Relaxed structures: Fm-3m YSb(100) on Fm-3m ErSb(100)

1 cell of YSb(100) on 1 of ErSb(100), with [01-1] along [011]; the film is strained by −1.2% and −1.2% in the plane and +0.5% along its normal. The learned potential PET-MAD placed the film on the substrate, for up to three pairs of terminations. DFT then relaxed up to 6 Å on each side of the interface, with the rest of the substrate held and the rest of the film rigid, and the same atoms of each slab alone.

The interface (4 Er, 8 Sb and 4 Y atoms), relaxed in r2SCAN+rVV10:
16
Lattice="4.3272 0 0 0 4.3272 0 0 0 35.84" pbc="T T F"
Sb 4.324 0.008 6.981
Er 2.159 2.173 7.247
Er 4.326 0.006 10.159
Sb 2.162 2.171 10.243
Sb 0.005 0.004 13.254
Er 2.169 2.168 13.293
Er 0.009 0.002 16.336
Sb 2.172 2.165 16.348
Sb 0.011 4.325 19.415
Y 2.174 2.162 19.451
Y 0.013 4.321 22.521
Sb 2.176 2.158 22.565
Sb 0.015 4.321 25.614
Y 2.18 2.157 25.699
Y 0.012 4.323 28.609
Sb 2.177 2.159 28.875

The slab of Fm-3m ErSb(100) alone (4 Er and 4 Sb atoms), relaxed in r2SCAN+rVV10:
8
Lattice="4.3272 0 0 0 4.3272 0 0 0 23.04" pbc="T T F"
Sb 4.324 0.008 6.755
Er 2.159 2.173 7.021
Er 4.326 0.006 9.932
Sb 2.162 2.171 10.017
Sb 4.325 0.002 12.991
Er 2.161 2.166 13.095
Er 4.324 4.326 15.971
Sb 2.161 2.163 16.227

The strained slab of Fm-3m YSb(100) alone (4 Sb and 4 Y atoms), relaxed in r2SCAN+rVV10:
8
Lattice="4.3272 0 0 0 4.3272 0 0 0 23.04" pbc="T T F"
Sb 0.015 4.316 6.744
Y 2.179 2.152 6.987
Y 0.017 4.313 9.913
Sb 2.181 2.15 10.01
Sb 0.02 4.309 13.026
Y 2.185 2.145 13.111
Y 0.018 4.311 16.021
Sb 2.182 2.147 16.287
